Relaxed structures: Immm Li2PdO2(001) on P3221 SiO2(10-11)

6 cells of Li2PdO2(001) on 2 of SiO2(10-11), with [010] along [2-1-1-3]; the film is strained by +3.1% and −3.4% in the plane and +0.0% along its normal. The learned potential PET-MAD placed the film on the substrate, for up to three pairs of terminations. DFT then relaxed up to 6 Å on each side of the interface, with the rest of the substrate held and the rest of the film rigid, and the same atoms of each slab alone.

The interface (60 Li, 132 O, 30 Pd and 36 Si atoms), relaxed in r2SCAN+rVV10:
258
Lattice="2.437 6.8404 0 -9.748 0 0 0 0 56" pbc="T T F"
O -6.531 0.142 7.285
O -1.657 0.142 7.285
O -6.568 5.485 7.432
O -1.694 5.485 7.432
Si -2.732 6.693 7.895
Si 2.142 6.693 7.895
O -8.046 3.316 8.017
O -3.172 3.316 8.017
Si -6.868 4.304 8.475
Si -1.994 4.304 8.475
O -9.238 1.047 8.629
O -4.364 1.047 8.629
Si -4.204 2.579 9.022
Si 0.67 2.579 9.022
O -5.615 3.442 9.039
O -0.741 3.442 9.039
O -7.765 5.482 9.474
O -2.891 5.482 9.474
O -8.293 2.608 10.472
O -3.419 2.608 10.472
O -6.335 0.697 10.843
O -1.461 0.697 10.843
Si -3.702 5.924 10.864
Si 1.172 5.924 10.864
O -5.158 5.261 11.065
O -0.284 5.261 11.065
Si -7.229 1.904 11.482
Si -2.355 1.904 11.482
O -7.618 5.372 12.04
O -2.744 5.372 12.04
O -6.204 3.045 12.061
O -1.33 3.045 12.061
Si -6.179 4.657 12.187
Si -1.305 4.657 12.187
O -8.073 1.264 12.697
O -3.199 1.264 12.697
O -5.636 5.041 13.656
O -0.762 5.041 13.656
Si -8.616 1.648 14.166
Si -3.742 1.648 14.166
O -3.767 3.26 14.292
O 1.107 3.26 14.292
O -5.219 1.033 14.361
O -0.345 1.033 14.361
Si -4.701 4.455 14.837
Si 0.173 4.455 14.837
O -7.656 1.036 15.314
O -2.782 1.036 15.314
O -3.767 5.65 15.382
O 1.107 5.65 15.382
Si -6.179 0.421 15.509
Si -1.305 0.421 15.509
O -5.636 3.869 16.019
O -0.762 3.869 16.019
O -5.636 0.805 16.977
O -0.762 0.805 16.977
Si -6.179 4.253 17.487
Si -1.305 4.253 17.487
O -6.204 5.864 17.614
O -1.33 5.864 17.614
O -7.656 3.638 17.682
O -2.782 3.638 17.682
Si -9.575 0.219 18.159
Si -4.701 0.219 18.159
O -5.219 3.641 18.635
O -0.345 3.641 18.635
O -8.641 1.414 18.704
O -3.767 1.414 18.704
Si -8.616 3.026 18.83
Si -3.742 3.026 18.83
O -3.199 6.474 19.34
O 1.675 6.474 19.34
O -8.073 3.41 20.299
O -3.199 3.41 20.299
Si -6.115 0.133 20.785
O -5.974 1.746 20.769
Si 1.024 6.802 20.79
O -0.388 6.025 20.895
O -5.234 6.602 20.942
O -1.632 1.53 21.143
Si -6.903 2.939 21.324
Si -2.478 2.823 21.625
O -5.966 4.202 21.61
O 2.065 6.233 21.878
O -2.776 6.295 21.948
Si -6.152 5.761 21.962
O -1.489 3.98 22.184
Si -1.323 5.595 22.152
O -7.521 2.382 22.71
O -3.509 2.458 22.858
O -5.658 6.006 23.441
O -0.609 6.095 23.51
Si -8.129 2.865 24.111
O 1.45 4.468 24.088
O 0.312 1.961 24.343
Si -3.557 2.803 24.457
O -3.974 4.343 24.669
Si 0.33 5.515 24.721
Si -4.837 5.732 24.774
O -6.145 0.06 24.852
O -2.126 2.434 25.09
O 1.18 6.828 25.298
Si -0.816 1.565 25.425
O -4.547 1.919 25.431
O -7.082 2.565 25.362
Si -6.038 1.356 25.786
O -0.463 4.672 25.778
O -5.813 5.816 26.017
Li -6.63 4.184 26.499
O -0.169 1.741 26.929
Li -1.873 4.838 26.903
Li -7.37 6.481 26.889
Li -3.334 1.493 27.022
Li 0.417 3.71 27.055
O -6.345 0.935 27.327
O -2.587 3.113 27.649
Li -4.802 5.732 27.568
O -1.225 6.55 27.61
O 1.612 4.986 27.677
O -5.364 3.95 27.822
Pd -7.969 1.375 28.674
Pd -1.156 2.34 28.751
Pd -5.078 0.235 28.852
Pd 0.15 5.797 28.904
Pd -3.926 3.491 29.064
Pd -6.786 4.534 29.08
O 0.365 1.716 30.013
O -6.682 0.726 30.085
O -1.31 6.41 30.244
O -2.346 2.921 30.289
O 1.482 5.188 30.346
O -5.345 4.066 30.464
Li -0.281 0.053 30.699
Li -3.084 1.254 30.738
Li 0.889 3.472 30.716
Li -1.885 4.669 30.699
Li -5.962 2.357 30.765
Li -4.744 5.803 30.752
Li -8.008 1.216 31.521
Li -5.027 0.053 31.65
Li 0.167 5.771 31.639
Li -1.157 2.399 31.675
Li -3.984 3.543 31.714
Li -6.786 4.631 31.694
O -1.688 0.662 32.107
O -4.54 1.786 32.108
O -7.415 2.891 32.112
O -0.479 4.073 32.117
O -3.306 5.248 32.107
O -6.163 6.38 32.107
Pd -0.276 0.087 33.47
Pd -3.119 1.227 33.47
Pd -5.962 2.367 33.47
Pd 0.942 3.507 33.47
Pd -1.901 4.647 33.47
Pd -4.744 5.787 33.47
O -1.698 0.657 34.833
O -4.541 1.797 34.833
O -7.384 2.937 34.833
O -0.479 4.077 34.833
O -3.322 5.217 34.833
O -6.165 6.357 34.833
Li -5.15 0.086 35.31
Li -7.993 1.227 35.31
Li -1.088 2.367 35.31
Li -3.932 3.507 35.31
Li -6.775 4.647 35.31
Li 0.13 5.787 35.31
Li -0.277 0.086 36.209
Li -3.12 1.226 36.209
Li -5.963 2.366 36.209
Li 0.942 3.506 36.209
Li -1.901 4.646 36.209
Li -4.744 5.786 36.209
O -6.572 0.656 36.684
O 0.333 1.796 36.684
O -2.51 2.936 36.684
O -5.353 4.076 36.684
O 1.552 5.216 36.684
O -1.292 6.356 36.684
Pd -5.15 0.087 38.048
Pd -7.993 1.227 38.048
Pd -1.088 2.367 38.048
Pd -3.932 3.507 38.048
Pd -6.775 4.647 38.048
Pd 0.13 5.787 38.048
O -6.572 0.657 39.412
O 0.333 1.797 39.412
O -2.51 2.937 39.412
O -5.353 4.077 39.412
O 1.552 5.217 39.412
O -1.291 6.357 39.412
Li -0.276 0.086 39.889
Li -3.119 1.227 39.889
Li -5.962 2.367 39.889
Li 0.943 3.507 39.889
Li -1.901 4.647 39.889
Li -4.744 5.787 39.889
Li -5.15 0.086 40.787
Li -7.994 1.226 40.787
Li -1.089 2.366 40.787
Li -3.932 3.506 40.787
Li -6.775 4.646 40.787
Li 0.13 5.786 40.787
O -1.698 0.656 41.263
O -4.541 1.796 41.263
O -7.384 2.936 41.263
O -0.479 4.076 41.263
O -3.322 5.216 41.263
O -6.166 6.356 41.263
Pd -0.276 0.087 42.627
Pd -3.119 1.227 42.627
Pd -5.962 2.367 42.627
Pd 0.942 3.507 42.627
Pd -1.901 4.647 42.627
Pd -4.744 5.787 42.627
O -1.699 0.654 43.985
O -4.542 1.794 43.985
O -7.385 2.934 43.985
O -0.48 4.074 43.985
O -3.323 5.214 43.985
O -6.166 6.354 43.985
Li -5.15 0.084 44.471
Li -7.993 1.224 44.471
Li -1.088 2.364 44.471
Li -3.931 3.504 44.471
Li -6.774 4.644 44.471
Li 0.131 5.784 44.471
Li -0.279 0.084 45.333
Li -3.122 1.224 45.333
Li -5.965 2.364 45.333
Li 0.939 3.504 45.333
Li -1.904 4.644 45.333
Li -4.747 5.785 45.333
O -6.574 0.654 45.831
O 0.331 1.794 45.831
O -2.512 2.934 45.831
O -5.356 4.074 45.831
O 1.549 5.214 45.831
O -1.294 6.354 45.831
Pd -5.152 0.086 47.205
Pd -7.995 1.226 47.205
Pd -1.09 2.366 47.205
Pd -3.933 3.506 47.205
Pd -6.776 4.646 47.205
Pd 0.129 5.786 47.205
O -6.575 0.655 48.538
O 0.33 1.795 48.538
O -2.513 2.935 48.538
O -5.356 4.075 48.538
O 1.549 5.215 48.538
O -1.294 6.355 48.538
Li -0.281 0.086 48.724
Li -3.125 1.226 48.724
Li -5.968 2.367 48.724
Li 0.937 3.507 48.724
Li -1.906 4.647 48.724
Li -4.749 5.787 48.724

The strained slab of Immm Li2PdO2(001) alone (60 Li, 60 O and 30 Pd atoms), relaxed in r2SCAN+rVV10:
150
Lattice="2.437 6.8404 0 -9.748 0 0 0 0 34.56" pbc="T T F"
Li -0.287 0.087 6.594
Li -3.13 1.226 6.588
Li -5.973 2.367 6.592
Li 0.93 3.507 6.589
Li -1.914 4.647 6.593
Li -4.756 5.787 6.59
O -6.587 0.658 6.783
O 0.318 1.798 6.784
O -2.525 2.938 6.784
O -5.368 4.078 6.783
O 1.536 5.218 6.784
O -1.307 6.358 6.784
Pd -5.164 0.09 8.123
Pd -8.007 1.23 8.123
Pd -1.103 2.369 8.123
Pd -3.946 3.509 8.123
Pd -6.789 4.65 8.123
Pd 0.116 5.79 8.123
O -6.585 0.661 9.496
O 0.32 1.802 9.495
O -2.524 2.941 9.495
O -5.367 4.082 9.496
O 1.538 5.222 9.496
O -1.305 6.362 9.495
Li -0.287 0.09 9.999
Li -3.132 1.231 9.998
Li -5.974 2.371 10
Li 0.931 3.511 10
Li -1.912 4.651 9.999
Li -4.755 5.791 9.999
Li -5.162 0.091 10.848
Li -8.006 1.232 10.847
Li -1.101 2.372 10.846
Li -3.943 3.511 10.847
Li -6.787 4.652 10.848
Li 0.119 5.792 10.847
O -1.711 0.662 11.344
O -4.554 1.802 11.344
O -7.398 2.942 11.344
O -0.493 4.082 11.344
O -3.336 5.222 11.344
O -6.179 6.363 11.344
Pd -0.289 0.094 12.704
Pd -3.132 1.234 12.704
Pd -5.976 2.374 12.704
Pd 0.929 3.514 12.704
Pd -1.914 4.654 12.704
Pd -4.757 5.794 12.704
O -1.711 0.664 14.068
O -4.554 1.804 14.068
O -7.397 2.944 14.068
O -0.492 4.084 14.068
O -3.336 5.224 14.068
O -6.179 6.364 14.068
Li -5.163 0.093 14.544
Li -8.006 1.234 14.544
Li -1.102 2.374 14.544
Li -3.945 3.514 14.544
Li -6.788 4.654 14.544
Li 0.117 5.794 14.544
Li -0.29 0.093 15.443
Li -3.133 1.233 15.443
Li -5.976 2.373 15.443
Li 0.929 3.513 15.443
Li -1.914 4.653 15.443
Li -4.757 5.793 15.443
O -6.585 0.663 15.919
O 0.32 1.803 15.919
O -2.523 2.943 15.919
O -5.367 4.083 15.919
O 1.538 5.223 15.919
O -1.305 6.363 15.919
Pd -5.163 0.094 17.283
Pd -8.007 1.234 17.283
Pd -1.102 2.374 17.283
Pd -3.945 3.514 17.283
Pd -6.788 4.654 17.283
Pd 0.117 5.794 17.283
O -6.585 0.664 18.646
O 0.32 1.804 18.646
O -2.523 2.944 18.646
O -5.366 4.084 18.646
O 1.539 5.224 18.646
O -1.305 6.364 18.646
Li -0.289 0.093 19.123
Li -3.132 1.234 19.123
Li -5.976 2.374 19.123
Li 0.929 3.514 19.123
Li -1.914 4.654 19.123
Li -4.757 5.794 19.123
Li -5.164 0.093 20.022
Li -8.007 1.233 20.022
Li -1.102 2.373 20.022
Li -3.945 3.513 20.022
Li -6.788 4.653 20.022
Li 0.117 5.793 20.022
O -1.711 0.663 20.497
O -4.554 1.803 20.497
O -7.397 2.943 20.497
O -0.492 4.083 20.497
O -3.336 5.223 20.497
O -6.179 6.363 20.497
Pd -0.289 0.094 21.861
Pd -3.132 1.234 21.861
Pd -5.976 2.374 21.861
Pd 0.929 3.514 21.861
Pd -1.914 4.654 21.861
Pd -4.757 5.794 21.861
O -1.712 0.661 23.22
O -4.555 1.801 23.22
O -7.398 2.941 23.22
O -0.493 4.081 23.22
O -3.336 5.221 23.22
O -6.18 6.361 23.22
Li -5.163 0.091 23.706
Li -8.006 1.231 23.706
Li -1.101 2.371 23.706
Li -3.944 3.511 23.706
Li -6.788 4.651 23.706
Li 0.117 5.791 23.706
Li -0.292 0.091 24.567
Li -3.135 1.231 24.567
Li -5.979 2.371 24.567
Li 0.926 3.511 24.567
Li -1.917 4.651 24.567
Li -4.76 5.791 24.567
O -6.587 0.661 25.065
O 0.317 1.801 25.065
O -2.526 2.941 25.065
O -5.369 4.081 25.065
O 1.536 5.221 25.065
O -1.307 6.361 25.065
Pd -5.165 0.092 26.44
Pd -8.008 1.232 26.44
Pd -1.103 2.373 26.44
Pd -3.946 3.513 26.44
Pd -6.79 4.653 26.44
Pd 0.115 5.793 26.44
O -6.588 0.661 27.772
O 0.317 1.802 27.772
O -2.526 2.942 27.772
O -5.369 4.082 27.772
O 1.536 5.222 27.772
O -1.308 6.362 27.772
Li -0.295 0.093 27.959
Li -3.138 1.233 27.959
Li -5.981 2.373 27.959
Li 0.924 3.514 27.959
Li -1.919 4.654 27.959
Li -4.762 5.794 27.959

The interface (60 Li, 132 O, 30 Pd and 36 Si atoms), relaxed in r2SCAN+rVV10:
258
Lattice="2.437 6.8404 0 -9.748 0 0 0 0 57.6" pbc="T T F"
O -5.492 2.595 6.8
O -0.618 2.595 6.8
Si -6.115 3.105 8.093
Si -1.241 3.105 8.093
O -6.097 4.836 8.292
O -1.223 4.836 8.292
O -7.676 2.795 8.48
O -2.802 2.795 8.48
Si -6.719 5.871 9.255
Si -1.845 5.871 9.255
O -8.597 0.482 9.351
O -3.723 0.482 9.351
Si -8.653 2.146 9.542
Si -3.78 2.146 9.542
O -5.29 2.668 9.488
O -0.416 2.668 9.488
O -3.141 5.514 10.097
O 1.733 5.514 10.097
O -8.117 2.411 11.049
O -3.243 2.411 11.049
Si -3.751 5.906 11.571
Si 1.123 5.906 11.571
O -6.204 0.659 11.675
O -1.33 0.659 11.675
O -5.261 5.304 11.666
O -0.387 5.304 11.666
Si -7.153 1.862 12.201
Si -2.279 1.862 12.201
O -6.204 3.045 12.746
O -1.33 3.045 12.746
O -7.673 5.252 12.687
O -2.799 5.252 12.687
Si -6.179 4.657 12.873
Si -1.305 4.657 12.873
O -8.073 1.264 13.383
O -3.199 1.264 13.383
O -5.636 5.041 14.341
O -0.762 5.041 14.341
Si -8.616 1.648 14.851
Si -3.742 1.648 14.851
O -5.219 1.033 15.046
O -0.345 1.033 15.046
O -3.767 3.26 14.977
O 1.107 3.26 14.977
Si -4.701 4.455 15.522
Si 0.173 4.455 15.522
O -7.656 1.036 15.999
O -2.782 1.036 15.999
O -3.767 5.65 16.067
O 1.107 5.65 16.067
Si -6.179 0.421 16.194
Si -1.305 0.421 16.194
O -5.636 3.869 16.704
O -0.762 3.869 16.704
O -5.636 0.805 17.662
O -0.762 0.805 17.662
Si -6.179 4.253 18.172
Si -1.305 4.253 18.172
O -6.204 5.864 18.299
O -1.33 5.864 18.299
O -7.656 3.638 18.367
O -2.782 3.638 18.367
Si -9.575 0.219 18.844
Si -4.701 0.219 18.844
O -5.219 3.641 19.321
O -0.345 3.641 19.321
O -8.641 1.414 19.389
O -3.767 1.414 19.389
Si -8.616 3.026 19.516
Si -3.742 3.026 19.516
O -3.199 6.474 20.026
O 1.675 6.474 20.026
O -8.073 3.41 20.984
O -3.199 3.41 20.984
Si -1.436 0.043 21.422
Si -6.259 0.067 21.43
O -0.489 6.24 21.472
O -5.36 6.407 21.532
O -6.132 1.653 21.617
O -1.479 1.602 21.754
Si -7.081 2.867 22.132
Si -2.372 2.861 22.273
O -6.107 4.096 22.511
O -1.31 4.032 22.618
Si -1.286 5.612 22.738
Si -6.153 5.671 22.741
O -2.945 6.147 22.749
O 1.956 6.256 22.765
O -7.964 2.397 23.366
O -3.258 2.524 23.576
O -0.473 6.108 24.041
O -5.362 6.035 24.093
Si -3.777 6.057 24.45
Si 1.105 6.095 24.433
O -8.035 4.666 24.734
Si -8.334 3.056 24.825
O -5.72 0.587 24.991
O -0.147 2.851 25.039
O -3.196 4.69 25.001
Si -3.434 3.054 25.157
O -0.871 0.413 25.345
O -4.891 2.826 25.748
O -7.392 2.428 25.904
O -2.373 2.384 26.131
Si -0.815 1.869 26.2
Si -5.987 1.687 26.252
O -0.037 1.794 27.517
O -6.075 0.96 27.597
Li -7.922 1.35 28.708
Li -5.253 0.349 29.124
Li -0.774 2.358 29.153
Li -3.741 3.641 29.456
Li -6.696 4.784 29.48
Li 0.124 5.916 29.507
O -7.327 3.032 29.611
O -0.438 4.168 29.623
O -3.214 5.395 29.627
O -6.074 6.534 29.619
O -1.661 0.779 29.676
O -4.419 1.955 29.68
Pd -5.894 2.497 30.947
Pd 1.006 3.612 30.934
Pd -4.652 5.961 30.936
Pd -0.189 0.237 30.951
Pd -3.04 1.37 31.001
Pd -1.825 4.785 30.957
O -1.603 0.779 32.348
O -4.479 1.961 32.347
O -7.315 3.077 32.311
O -0.399 4.206 32.322
O -3.244 5.374 32.323
O -6.078 6.502 32.315
Li -5.068 0.238 32.812
Li -7.914 1.37 32.806
Li -1.014 2.503 32.815
Li -3.861 3.665 32.82
Li -6.696 4.789 32.807
Li 0.214 5.916 32.824
Li -0.197 0.228 33.673
Li -3.042 1.371 33.685
Li -5.884 2.513 33.67
Li 1.02 3.646 33.66
Li -1.824 4.791 33.663
Li -4.664 5.935 33.661
O -6.495 0.802 34.177
O 0.413 1.939 34.177
O -2.431 3.083 34.176
O -5.276 4.226 34.176
O 1.631 5.355 34.176
O -1.214 6.498 34.176
Pd -5.072 0.23 35.533
Pd -7.915 1.371 35.533
Pd -1.01 2.511 35.533
Pd -3.853 3.651 35.533
Pd -6.696 4.791 35.533
Pd 0.208 5.931 35.533
O -6.493 0.8 36.897
O 0.412 1.94 36.897
O -2.432 3.081 36.897
O -5.275 4.221 36.897
O 1.63 5.361 36.897
O -1.213 6.501 36.897
Li -0.198 0.23 37.374
Li -3.041 1.37 37.374
Li -5.884 2.51 37.374
Li 1.021 3.651 37.374
Li -1.822 4.79 37.374
Li -4.666 5.931 37.374
Li -5.072 0.23 38.273
Li -7.915 1.37 38.273
Li -1.011 2.51 38.273
Li -3.854 3.65 38.273
Li -6.697 4.79 38.273
Li 0.208 5.93 38.273
O -1.62 0.799 38.748
O -4.463 1.939 38.748
O -7.306 3.08 38.748
O -0.401 4.22 38.748
O -3.244 5.36 38.748
O -6.087 6.5 38.748
Pd -0.198 0.23 40.112
Pd -3.041 1.371 40.112
Pd -5.884 2.511 40.112
Pd 1.021 3.651 40.112
Pd -1.822 4.791 40.112
Pd -4.666 5.931 40.112
O -1.619 0.8 41.476
O -4.463 1.94 41.476
O -7.306 3.081 41.476
O -0.401 4.221 41.476
O -3.244 5.361 41.476
O -6.087 6.501 41.476
Li -5.072 0.23 41.952
Li -7.915 1.37 41.952
Li -1.01 2.51 41.952
Li -3.853 3.651 41.952
Li -6.696 4.79 41.952
Li 0.208 5.931 41.952
Li -0.198 0.23 42.851
Li -3.041 1.37 42.851
Li -5.885 2.51 42.851
Li 1.02 3.65 42.851
Li -1.823 4.79 42.851
Li -4.666 5.93 42.851
O -6.494 0.799 43.327
O 0.411 1.939 43.327
O -2.432 3.08 43.327
O -5.275 4.22 43.327
O 1.63 5.36 43.327
O -1.213 6.5 43.327
Pd -5.072 0.23 44.691
Pd -7.915 1.371 44.691
Pd -1.01 2.511 44.691
Pd -3.853 3.651 44.691
Pd -6.696 4.791 44.691
Pd 0.208 5.931 44.691
O -6.494 0.798 46.049
O 0.411 1.938 46.049
O -2.433 3.078 46.049
O -5.276 4.218 46.049
O 1.629 5.358 46.049
O -1.214 6.498 46.049
Li -0.197 0.228 46.535
Li -3.041 1.368 46.535
Li -5.884 2.508 46.535
Li 1.021 3.648 46.535
Li -1.822 4.788 46.535
Li -4.665 5.928 46.535
Li -5.075 0.228 47.397
Li -7.918 1.368 47.397
Li -1.013 2.508 47.397
Li -3.856 3.648 47.397
Li -6.7 4.788 47.397
Li 0.205 5.928 47.397
O -1.622 0.797 47.895
O -4.465 1.938 47.895
O -7.308 3.078 47.895
O -0.403 4.218 47.895
O -3.247 5.358 47.895
O -6.09 6.498 47.895
Pd -0.199 0.229 49.269
Pd -3.043 1.369 49.269
Pd -5.886 2.509 49.269
Pd 1.019 3.649 49.269
Pd -1.824 4.79 49.269
Pd -4.667 5.93 49.269
O -1.622 0.798 50.602
O -4.465 1.938 50.602
O -7.309 3.079 50.602
O -0.404 4.218 50.602
O -3.247 5.359 50.602
O -6.09 6.499 50.602
Li -5.077 0.23 50.788
Li -7.92 1.37 50.788
Li -1.015 2.51 50.788
Li -3.859 3.65 50.788
Li -6.702 4.79 50.788
Li 0.203 5.931 50.788
